Relaxed structures from a DFT study of interstitial H near the interface of amorphous Al2O3 on amorphous InGaZnO4

They can include metastable forms and reference structures, such as a clean host or a free molecule. Learned potentials proposed many of the starting structures, and made any amorphous part.

A periodic cell (Al52Ga20HIn20O158Zn20, charge -1), relaxed in r2SCAN:
271
Lattice="11 0 0 0 11 0 0 0 25.6374" pbc="T T T"
O 7.574 9.484 0.157
Ga 8.278 3.737 0.318
O 0.22 9.898 0.257
In 2.55 3.917 0.507
O 5.63 7.138 0.596
Zn 6.927 0.222 0.709
Zn 3.513 0.532 0.679
O 5.8 3.168 1.15
Ga 5.653 5.252 1.062
O 8.943 5.32 1.078
In 10.934 6.116 1.118
In 3.522 7.485 1.114
O 1.363 7.707 1.123
In 9.331 9.018 1.133
O 3.803 5.356 1.316
O 9.086 2.658 1.598
O 3.292 9.831 1.608
O 3.07 2.178 1.671
Zn 10.991 2.887 1.687
O 0.385 0.957 1.757
Zn 1.421 9.628 1.842
O 0.922 4.499 2.177
O 5.782 0.225 2.384
O 9.781 7.456 2.527
O 8.775 10.604 2.472
Ga 5.727 2.087 2.569
H 7.253 8.367 2.612
O 6.403 5.461 2.798
Zn 8.491 5.775 2.969
Ga 10.36 0.271 3.114
O 4.267 7.731 3.084
Ga 2.826 2.029 3.481
Zn 8.819 2.828 3.504
O 0.419 9.719 3.529
In 4.182 9.883 3.518
O 7.127 2.04 3.765
O 1.239 6.757 3.779
In 6.273 7.506 3.846
O 4.582 2.674 3.914
Ga 1.386 4.906 3.973
Ga 10.845 7.926 3.969
Zn 5.053 4.794 4.052
In 7.302 10.886 4.141
O 2.86 0.381 4.247
O 1.568 3.023 4.314
O 9.381 4.473 4.271
O 10.086 1.448 4.497
Zn 3.068 7.088 4.524
O 3.236 5.13 4.624
O 5.825 9.483 4.775
O 7.987 6.826 4.906
Zn 1.605 10.112 5.122
O 3.04 8.854 5.259
Ga 5.732 2.434 5.492
O 6.229 4.211 5.518
O 8.716 10.06 5.461
Zn 0.098 2.989 5.635
O 10.611 8.108 5.744
O 5.21 6.776 5.814
O 0.834 4.917 5.909
In 8.268 4.977 5.944
O 6.753 1.023 5.999
In 9.752 0.535 6.469
In 2.778 4.099 6.454
In 8.598 8.201 6.459
O 4.185 2.408 6.612
In 4.698 8.598 6.609
Zn 0.198 6.517 6.765
O 0.776 10.736 6.761
Zn 2.781 0.985 7.053
O 9.763 2.62 7.057
O 1.514 2.535 7.163
O 4.294 10.586 7.249
Zn 5.654 5.439 7.252
O 9.298 6.344 7.385
O 6.883 8.822 7.622
O 1.498 7.61 7.686
In 6.441 10.955 7.716
O 7.42 4.41 7.781
Ga 0.796 9.282 7.939
O 4.046 4.576 8.065
O 8.49 0.423 8.183
In 8.123 2.578 8.523
Ga 4.439 2.74 8.567
O 6.109 1.92 8.713
O 10.107 9.133 8.74
In 0.251 3.056 8.79
O 4.269 8.342 8.768
Zn 8.446 5.556 9.022
O 3.355 1.203 9.088
Ga 3.895 10.203 9.082
O 5.997 6.141 9.183
Zn 2.394 7.49 9.349
O 2.026 9.8 9.298
In 6.304 8.178 9.611
O 10.988 1.18 9.66
O 9.442 3.853 9.651
O 5.707 10.373 9.795
O 1.687 3.952 9.985
In 9.427 10.93 10.04
Zn 1.722 0.535 10.102
Ga 4.729 5.311 10.227
O 8.299 7.125 10.232
Ga 10.005 7.918 10.187
O 4.539 3.452 10.386
O 0.489 6.934 10.435
Zn 6.139 1.254 10.584
O 8.09 1.499 10.6
O 3.281 6.465 10.665
Ga 2.867 3.067 11.173
O 9.757 9.371 11.379
In 1.158 5.353 11.605
O 2.213 1.444 11.701
In 9.219 2.86 11.698
O 3.398 9.347 11.821
O 5.466 5.926 11.948
Ga 4.243 7.513 11.94
Zn 7.537 6.285 11.954
O 5.912 8.489 11.951
O 5.226 1.213 12.241
O 10.987 3.658 12.266
O 8.146 4.539 12.394
Zn 5 10.321 12.374
O 2.817 4.305 12.513
O 10.12 1.069 12.772
Ga 0.947 1.28 13.013
Ga 9.8 8.932 13.162
O 8.311 7.727 13.254
Ga 2.291 9.092 13.295
Zn 4.372 4.928 13.369
O 3.286 7.323 13.48
O 0.555 8.271 13.458
Ga 5.921 2.041 13.687
O 0.546 5.613 13.668
O 7.772 2.178 13.776
Ga 6.693 8.428 13.758
O 1.549 10.75 13.866
O 5.868 3.853 13.996
Al 7.761 4.049 14.043
Al 0.067 3.979 14.056
O 6.253 10.18 14.06
O 1 2.502 14.346
Al 0.641 6.978 14.682
O 9.497 9.924 14.659
In 9.307 1.058 14.779
O 9.446 3.779 14.843
O 7.479 5.561 15.037
O 3.12 9.218 15.083
O 5.735 7.589 15.209
O 4.131 5.679 15.335
Al 3.66 7.494 15.302
O 5.309 1.439 15.369
Al 1.95 10.437 15.598
O 1.993 6.766 15.743
O 10.221 7.236 15.673
Al 6.182 10.918 15.66
O 3.075 3.386 15.841
Al 5.831 5.658 15.803
Al 1.415 2.506 16.089
O 0.674 4.253 16.111
Al 2.468 5.039 16.083
Al 8.646 6.485 16.05
O 7.816 0.308 16.22
Al 9.837 8.974 16.151
O 2.254 0.977 16.308
Al 4.595 2.741 16.414
O 8.174 8.229 16.366
O 0.506 9.657 16.359
O 10.538 1.857 16.484
Al 9.824 3.562 16.664
O 5.748 4.076 16.763
O 5.53 9.737 16.785
Al 6.498 8.194 16.921
O 8.073 2.795 17.245
O 8.925 5.13 17.193
O 3.968 7.654 17.294
O 6.638 6.364 17.359
Al 7.277 4.311 17.616
O 2.754 10.16 17.727
Al 7.885 1.139 17.774
O 4.297 1.92 17.933
O 2.53 5.202 17.859
Al 4.205 9.296 17.857
Al 2.639 1.038 18.147
O 1.543 2.562 18.063
Al 1.019 9.579 18.064
Al 2.736 6.868 18.332
O 10.316 3.499 18.498
O 10.162 9.082 18.479
O 6.476 0.513 18.648
Al 10.877 1.772 18.623
Al 1.145 4.295 18.619
O 1.369 7.94 18.555
O 9.311 0.793 18.749
O 6.723 8.48 18.705
O 0.859 0.188 18.823
O 0.107 5.74 18.866
Al 7.188 6.768 19.141
Al 9.449 5.037 19.203
O 7.458 4.73 19.327
O 8.931 6.829 19.319
Al 10.688 7.426 19.25
Al 5.113 1.496 19.477
O 4.545 9.327 19.645
Al 9.467 10.274 19.632
Al 6.37 9.945 19.794
O 3.329 0.882 19.896
O 3.442 6.73 19.955
O 1.847 4.234 20.338
O 5.933 6.37 20.344
O 0.426 1.898 20.437
O 5.987 2.783 20.453
O 7.986 10.146 20.503
Al 0.958 0.184 20.709
Al 6.141 4.606 20.787
Al 4.83 7.743 20.762
O 2.055 9.746 20.843
O 5.558 0.333 20.88
O 9.755 4.704 20.934
O 0.1 7.47 20.981
Al 3.744 10.46 20.953
Al 2.929 5.456 21.056
O 10.436 10.334 21.062
Al 1.269 2.986 21.469
O 6.193 8.756 21.459
O 4.354 4.538 21.616
Al 6.584 1.638 21.826
Al 0.035 5.78 21.808
Al 1.651 8.165 21.775
O 3.595 8.238 22.018
Al 7.576 9.599 22.138
O 1.804 6.265 22.155
O 8.25 2.323 22.252
O 7.175 4.838 22.299
Al 8.864 4.186 22.391
O 0.979 0.454 22.519
O 2.661 2.443 22.497
O 0.399 3.953 22.633
O 3.848 10.926 22.763
Al 4.118 3.35 22.914
Al 10.588 10.228 22.865
O 6.961 0.082 23.003
O 9.045 9.06 22.981
O 5.588 2.38 23.123
O 9.758 5.939 23.076
Al 2.44 0.84 23.31
O 0.747 8.849 23.274
O 4.996 6.403 23.539
Al 4.119 7.874 23.649
Al 6.552 5.738 23.709
Al 9.247 7.452 23.773
Al 5.328 10.8 23.751
Al 8.691 1.713 23.878
O 9.986 0.523 24.172
O 9.296 3.53 24.204
O 7.548 7.145 24.197
O 5.337 9.094 24.245
Al 0.086 3.899 24.334
O 4.027 3.445 24.68
O 2.801 8.031 24.772
O 2.109 0.512 24.967
Al 5.692 2.613 25.017
Al 1.012 8.397 25.023
O 6.663 4.573 25.085
O 5.176 0.78 25.237
O 7.486 1.928 25.181
O 0.989 5.125 25.186
O 10.235 7.653 25.23
Al 6.533 8.206 25.216
O 0.565 2.557 25.364
Al 0.404 0.722 25.528

A periodic cell (Al52Ga20HIn20O158Zn20, net moment 1 μB), relaxed in r2SCAN:
271
Lattice="11 0 0 0 11 0 0 0 25.6374" pbc="T T T"
Ga 8.287 3.634 0.155
O 7.596 9.463 0.191
O 0.313 9.915 0.185
H 8.565 6.096 0.397
In 2.57 3.941 0.467
O 5.747 7.16 0.65
Zn 6.91 0.18 0.747
Zn 3.546 0.558 0.69
O 8.908 5.393 0.973
In 9.446 9.119 1.035
O 5.797 3.196 1.15
Ga 5.678 5.261 1.084
In 3.625 7.539 1.067
O 1.447 7.763 1.121
O 3.827 5.396 1.266
In 0.077 6.183 1.277
O 3.033 2.215 1.639
O 9.09 2.835 1.585
Zn 0.007 2.871 1.596
O 3.365 9.815 1.571
O 0.344 0.949 1.683
Zn 1.482 9.698 1.825
O 0.908 4.447 2.202
O 5.781 0.285 2.357
O 8.764 10.616 2.415
O 9.639 7.514 2.511
Ga 5.808 2.122 2.583
O 6.397 5.526 2.849
Ga 10.341 0.301 3.076
Zn 8.398 5.911 3.092
O 4.296 7.696 3.083
Ga 2.836 2.039 3.447
Zn 8.86 2.908 3.506
O 0.377 9.726 3.462
In 4.254 9.881 3.495
O 1.027 6.707 3.62
O 7.196 2.067 3.778
O 4.593 2.68 3.89
Zn 4.993 4.7 4.008
Ga 1.323 4.864 3.993
Ga 10.726 7.984 3.967
O 2.858 0.35 4.104
In 7.362 10.92 4.137
O 9.362 4.594 4.228
Zn 2.85 7.12 4.249
In 5.997 7.329 4.337
O 10.102 1.489 4.448
O 1.631 3.008 4.393
O 6.007 9.392 4.47
O 3.194 5.199 4.557
O 7.911 6.874 4.991
Zn 1.573 10.196 5.037
O 2.925 8.829 5.112
O 8.774 10.063 5.448
Ga 5.662 2.426 5.539
O 6.179 4.212 5.532
Zn 0.116 2.969 5.685
O 10.645 8.117 5.759
O 6.538 0.89 5.918
O 0.838 4.944 5.894
In 8.307 4.942 5.994
O 5.02 6.826 6.148
In 2.77 4.086 6.414
In 9.742 0.58 6.459
O 4.087 2.343 6.596
In 8.654 8.245 6.593
O 0.809 10.774 6.73
Zn 0.273 6.553 6.776
In 3.833 8.307 6.945
O 9.635 2.692 6.956
Zn 2.676 0.952 7.132
O 1.446 2.567 7.206
O 4.096 10.415 7.315
Zn 5.644 5.418 7.396
O 9.388 6.307 7.394
O 1.717 7.708 7.627
In 6.315 10.83 7.663
O 7.392 4.454 7.816
O 7.016 8.824 7.789
Ga 0.792 9.327 7.916
O 3.992 4.527 8.049
O 8.408 0.434 8.114
In 8.056 2.564 8.503
O 6.044 1.882 8.628
Ga 4.383 2.728 8.566
O 10.091 9.056 8.631
In 0.23 3.085 8.846
Zn 8.506 5.536 9.04
O 3.289 1.197 9.136
O 4.165 8.343 9.057
Ga 3.841 10.241 9.227
O 5.923 6.136 9.286
O 1.922 9.793 9.37
O 10.905 1.146 9.564
O 9.404 3.815 9.638
Zn 2.25 7.626 9.597
In 6.291 8.172 9.661
O 5.66 10.408 9.818
O 1.726 3.909 10.011
In 9.324 10.907 9.957
Zn 1.602 0.542 10.146
O 8.317 7.079 10.244
Ga 9.987 7.907 10.153
Ga 4.699 5.291 10.348
O 4.559 3.422 10.392
O 0.497 6.938 10.393
Zn 6.084 1.28 10.549
O 8.038 1.494 10.578
O 3.206 6.417 10.774
Ga 2.899 3.001 11.195
O 9.779 9.382 11.316
In 1.262 5.353 11.595
O 2.177 1.409 11.728
In 9.169 2.834 11.696
O 3.387 9.365 11.833
O 5.446 5.932 12.027
Zn 7.533 6.271 11.967
Ga 4.234 7.516 11.982
O 5.9 8.494 11.969
O 5.22 1.23 12.248
O 10.943 3.71 12.162
O 8.134 4.527 12.408
Zn 5.017 10.332 12.376
O 2.86 4.233 12.535
O 10.136 1.126 12.804
Ga 0.959 1.295 13.086
Ga 9.809 8.924 13.106
O 8.315 7.736 13.223
Ga 2.293 9.124 13.323
Zn 4.368 4.899 13.435
O 0.564 8.261 13.426
O 3.268 7.353 13.515
Ga 5.94 2.04 13.693
O 0.644 5.577 13.681
O 7.796 2.192 13.802
Ga 6.705 8.438 13.765
Al 0.005 3.983 13.909
O 1.525 10.76 13.923
O 5.882 3.843 14.028
Al 7.764 4.062 14.068
O 6.272 10.194 14.062
O 1.005 2.608 14.352
O 9.504 9.919 14.602
Al 0.68 6.971 14.66
In 9.313 1.048 14.797
O 9.484 3.861 14.847
O 7.479 5.577 15.048
O 3.127 9.241 15.106
O 5.753 7.614 15.225
Al 3.67 7.517 15.325
O 5.329 1.448 15.381
O 4.148 5.702 15.351
O 10.235 7.225 15.617
Al 1.956 10.441 15.653
Al 6.2 10.928 15.664
O 3.081 3.404 15.85
Al 5.845 5.688 15.836
O 2.002 6.777 15.768
Al 8.674 6.474 16.045
Al 1.407 2.532 16.111
Al 2.5 5.059 16.117
Al 9.849 8.963 16.071
O 7.84 0.287 16.232
O 2.248 1.002 16.311
O 10.54 1.872 16.442
Al 4.608 2.757 16.414
O 0.714 4.264 16.39
O 8.209 8.225 16.367
O 0.486 9.661 16.38
Al 9.852 3.576 16.681
O 5.756 4.096 16.786
O 5.553 9.758 16.8
Al 6.53 8.217 16.93
O 8.081 2.792 17.225
O 8.931 5.135 17.205
O 3.993 7.682 17.296
O 6.648 6.392 17.379
Al 7.296 4.304 17.624
O 2.744 10.166 17.712
Al 7.916 1.142 17.775
O 4.301 1.919 17.925
O 2.617 5.222 17.886
Al 4.214 9.326 17.85
O 1.546 2.533 18.114
Al 1.001 9.572 18.09
Al 2.644 1.041 18.153
Al 2.775 6.89 18.337
O 10.289 3.476 18.533
Al 1.143 4.318 18.49
O 10.196 9.07 18.547
O 1.396 7.937 18.563
O 6.499 0.532 18.66
Al 10.899 1.784 18.702
O 6.774 8.508 18.716
O 9.334 0.798 18.764
O 0.867 0.18 18.865
O 0.109 5.736 18.855
Al 7.226 6.789 19.137
Al 9.468 5.022 19.236
O 7.474 4.726 19.336
Al 10.71 7.416 19.262
O 8.954 6.817 19.363
Al 5.115 1.497 19.46
O 4.588 9.354 19.64
Al 9.504 10.28 19.648
Al 6.411 9.974 19.786
O 3.378 0.854 19.897
O 3.493 6.763 19.954
O 1.86 4.262 20.296
O 5.967 2.822 20.415
O 5.981 6.402 20.353
O 0.442 1.887 20.5
O 8.019 10.163 20.513
Al 0.976 0.175 20.744
Al 4.873 7.766 20.743
Al 6.165 4.64 20.764
O 2.071 9.736 20.849
O 5.625 0.36 20.915
O 9.781 4.668 20.969
Al 2.959 5.461 21.012
O 0.144 7.447 20.982
Al 3.759 10.429 20.965
O 10.451 10.335 21.094
Al 1.316 3.027 21.442
O 6.222 8.783 21.483
O 4.39 4.571 21.618
Al 6.573 1.717 21.742
Al 0.098 5.757 21.809
Al 1.686 8.14 21.758
O 3.65 8.283 21.998
O 1.881 6.28 22.146
Al 7.631 9.583 22.125
O 8.242 2.282 22.23
O 7.202 4.819 22.287
O 2.707 2.429 22.447
Al 8.867 4.103 22.388
O 1.021 0.402 22.565
O 0.514 4.001 22.643
O 3.894 10.924 22.766
Al 4.141 3.353 22.882
Al 10.634 10.188 22.872
O 9.073 9.037 22.99
O 7.109 0.092 23.088
O 5.604 2.356 23.107
O 9.881 5.97 23.096
Al 2.489 0.854 23.302
O 0.767 8.791 23.27
O 5.1 6.471 23.575
Al 4.183 7.917 23.615
Al 6.619 5.727 23.697
Al 5.379 10.831 23.74
Al 8.467 1.345 23.753
Al 9.353 7.454 23.768
O 9.953 0.448 24.147
O 9.297 3.646 24.162
O 5.412 9.121 24.23
Al 0.07 3.981 24.316
O 7.667 7.084 24.276
O 4.049 3.458 24.648
O 2.871 8.047 24.747
O 2.16 0.577 24.967
Al 5.683 2.616 25.015
Al 1.085 8.384 25.009
O 6.687 4.567 25.079
O 5.2 0.792 25.229
O 7.497 1.907 25.154
Al 6.587 8.193 25.184
O 0.54 2.58 25.293
O 0.978 5.158 25.259
O 10.285 7.644 25.277
Al 0.427 0.751 25.448

A periodic cell (Al52Ga20HIn20O158Zn20, charge -1), relaxed in r2SCAN:
271
Lattice="11 0 0 0 11 0 0 0 25.6374" pbc="T T T"
O 7.589 9.439 0.278
O 0.346 9.995 0.268
In 2.581 3.973 0.36
Ga 8.461 4.279 0.468
Zn 7.01 0.264 0.636
Zn 3.537 0.619 0.681
O 5.72 7.138 0.66
O 5.824 3.239 1.141
Ga 5.677 5.275 1.142
In 3.59 7.499 1.065
In 9.45 9.175 1.114
In 10.94 6.22 1.188
O 1.425 7.778 1.177
O 3.814 5.38 1.311
Zn 10.947 3.022 1.532
O 8.822 5.805 1.486
O 3.034 2.286 1.608
O 9.003 2.949 1.611
O 3.376 9.87 1.557
O 0.351 1.115 1.695
Zn 1.507 9.693 1.862
O 5.895 0.334 2.347
O 0.781 4.585 2.281
O 8.829 10.752 2.451
Ga 5.869 2.17 2.567
O 9.717 7.843 2.736
O 6.301 5.549 2.958
Ga 10.411 0.429 3.087
O 4.275 7.755 3.071
Zn 8.578 6.108 3.311
Ga 2.857 2.125 3.404
In 4.347 9.935 3.42
Zn 8.825 3.025 3.506
O 0.506 9.918 3.562
O 7.184 2.149 3.862
O 4.622 2.723 3.872
O 1.054 6.832 3.853
Zn 4.94 4.711 4.037
Ga 1.31 4.961 4.015
O 3.01 0.444 4.083
Ga 10.849 8.205 4.108
In 7.414 10.952 4.107
Zn 2.891 7.198 4.295
In 6.004 7.32 4.269
O 1.674 3.074 4.401
O 6.09 9.379 4.391
O 10.103 1.556 4.505
O 9.421 4.56 4.45
O 3.182 5.259 4.618
O 7.915 6.887 5.054
O 3.004 8.922 5.147
Zn 1.75 10.377 5.059
Ga 5.693 2.415 5.501
O 8.792 10.083 5.475
Zn 0.034 3.065 5.621
O 6.141 4.225 5.618
O 6.537 0.861 5.911
O 0.834 4.936 5.943
O 10.702 8.241 5.934
In 8.234 4.957 6.071
O 5.075 6.862 6.137
In 2.758 4.034 6.379
In 9.778 0.593 6.472
O 4.114 2.321 6.596
In 8.655 8.277 6.633
O 0.842 10.795 6.733
Zn 0.259 6.536 6.772
In 3.87 8.308 6.951
O 9.677 2.664 7.054
Zn 2.686 0.955 7.158
O 1.44 2.537 7.17
O 4.131 10.415 7.339
Zn 5.602 5.399 7.381
O 9.372 6.326 7.429
O 1.758 7.654 7.613
In 6.317 10.835 7.668
O 7.015 8.831 7.818
Ga 0.765 9.248 7.784
O 7.385 4.433 7.893
O 3.959 4.508 8.046
O 8.414 0.415 8.12
In 8.065 2.545 8.546
Ga 4.389 2.713 8.55
O 6.049 1.866 8.643
O 10.091 9.049 8.619
In 0.22 3.05 8.795
O 3.288 1.179 9.14
Zn 8.529 5.509 9.079
O 4.167 8.33 9.067
Ga 3.834 10.219 9.234
O 5.876 6.128 9.264
O 1.903 9.752 9.292
O 10.9 1.129 9.56
Zn 2.217 7.617 9.582
O 9.43 3.807 9.672
In 6.274 8.15 9.668
O 5.658 10.391 9.841
O 1.684 3.87 10.004
In 9.328 10.899 9.96
Zn 1.587 0.477 10.105
Ga 9.967 7.889 10.12
O 8.288 7.071 10.239
Ga 4.647 5.268 10.31
O 4.527 3.398 10.379
O 0.456 6.894 10.361
Zn 6.079 1.267 10.56
O 8.039 1.485 10.582
O 3.162 6.393 10.753
Ga 2.865 2.957 11.178
O 9.743 9.355 11.288
In 1.197 5.293 11.582
O 2.156 1.349 11.688
In 9.192 2.81 11.72
O 3.363 9.338 11.806
O 5.412 5.9 11.996
Zn 7.5 6.243 11.964
Ga 4.204 7.481 11.955
O 5.876 8.458 11.954
O 5.189 1.202 12.241
O 10.955 3.642 12.25
O 8.101 4.497 12.375
Zn 4.997 10.301 12.354
O 2.833 4.194 12.517
O 10.106 1.035 12.759
Ga 0.928 1.227 13.038
Ga 9.784 8.908 13.08
O 8.289 7.718 13.199
Ga 2.281 9.095 13.312
Zn 4.346 4.858 13.407
O 0.536 8.247 13.393
O 3.252 7.331 13.493
O 0.592 5.579 13.622
Ga 5.914 2.003 13.69
O 7.769 2.145 13.754
Ga 6.68 8.408 13.757
O 1.512 10.713 13.917
O 5.864 3.811 14.014
Al 0.066 3.96 14.041
Al 7.748 4.022 14.038
O 6.244 10.162 14.053
O 1.008 2.487 14.322
Al 0.649 6.953 14.622
O 9.475 9.901 14.571
In 9.3 1.038 14.776
O 9.437 3.772 14.817
O 7.465 5.543 15.015
O 3.109 9.202 15.095
O 5.737 7.568 15.207
O 4.125 5.66 15.323
Al 3.646 7.475 15.31
O 5.315 1.412 15.377
O 10.202 7.2 15.579
O 1.974 6.745 15.72
Al 1.936 10.395 15.661
Al 6.186 10.891 15.664
O 3.071 3.366 15.831
Al 5.827 5.633 15.809
Al 8.645 6.446 16.03
Al 9.82 8.937 16.025
Al 1.401 2.486 16.074
O 0.664 4.236 16.069
Al 2.448 5.018 16.065
O 7.83 0.262 16.215
O 2.232 0.96 16.309
O 8.186 8.202 16.342
O 10.53 1.844 16.439
Al 4.587 2.716 16.417
O 0.443 9.629 16.382
Al 9.823 3.54 16.65
O 5.745 4.052 16.775
O 5.527 9.707 16.78
Al 6.509 8.17 16.915
O 8.078 2.759 17.21
O 8.931 5.104 17.173
O 3.962 7.625 17.265
O 6.656 6.337 17.352
Al 7.292 4.272 17.615
O 2.709 10.111 17.679
Al 7.901 1.108 17.771
O 2.523 5.186 17.832
Al 4.181 9.271 17.83
O 4.27 1.871 17.919
Al 2.609 1.004 18.147
O 1.529 2.552 18.054
Al 0.965 9.544 18.1
Al 2.741 6.845 18.323
O 10.306 3.478 18.497
O 6.483 0.485 18.631
Al 1.173 4.279 18.638
O 1.371 7.902 18.552
O 10.196 9.063 18.613
Al 10.889 1.772 18.675
O 6.763 8.45 18.686
O 0.87 0.188 18.832
O 9.328 0.79 18.759
O 0.123 5.705 18.906
Al 7.214 6.743 19.134
Al 9.472 5.002 19.241
O 7.495 4.652 19.331
O 8.946 6.778 19.34
Al 10.701 7.398 19.302
Al 5.084 1.439 19.455
O 4.554 9.278 19.6
Al 9.484 10.288 19.683
Al 6.388 9.899 19.775
O 3.307 0.807 19.887
O 3.491 6.707 19.917
O 1.933 4.219 20.308
O 5.956 6.314 20.308
O 5.924 2.726 20.43
O 0.473 1.925 20.469
O 7.989 10.141 20.509
Al 1.006 0.195 20.726
Al 4.868 7.706 20.718
O 5.522 0.251 20.84
Al 6.118 4.551 20.76
O 2.049 9.705 20.836
O 9.785 4.658 20.991
Al 2.976 5.456 21.041
O 0.107 7.439 21.023
Al 3.754 10.371 20.966
O 10.457 10.39 21.097
O 6.249 8.68 21.399
Al 1.362 3.01 21.493
O 4.396 4.549 21.615
Al 6.515 1.5 21.796
Al 1.662 8.159 21.787
Al 0.128 5.752 21.882
O 3.682 8.274 21.992
O 8.191 2.063 22.058
Al 8.747 3.815 22.133
O 1.919 6.338 22.125
Al 7.594 9.544 22.133
O 7.195 4.737 22.253
O 1.046 0.451 22.529
O 2.774 2.412 22.454
O 0.698 4.107 22.651
O 3.872 10.875 22.782
Al 4.197 3.345 22.902
Al 10.628 10.247 22.882
O 9.088 9.067 22.985
O 6.895 10.971 22.98
O 5.644 2.354 23.106
Al 2.507 0.856 23.3
O 10.087 6.013 23.276
O 0.781 8.861 23.299
O 5.112 6.393 23.554
Al 4.184 7.841 23.622
O 9.409 3.353 23.705
Al 6.677 5.712 23.679
Al 8.733 1.696 23.811
Al 9.376 7.489 23.807
Al 5.326 10.74 23.8
O 10.023 0.497 24.169
O 7.656 7.139 24.171
Al 10.963 4.174 24.267
O 5.386 9.038 24.283
O 4.157 3.499 24.657
O 2.855 8.02 24.752
O 2.148 0.661 24.966
Al 5.807 2.584 25.008
Al 1.08 8.438 25.047
O 7.52 1.816 25.099
O 6.848 4.654 25.141
O 5.178 0.784 25.235
O 1.085 5.249 25.247
Al 6.617 8.161 25.226
O 0.508 2.711 25.276
O 10.284 7.757 25.319
H 9.794 4.777 25.401
Al 0.433 0.855 25.467
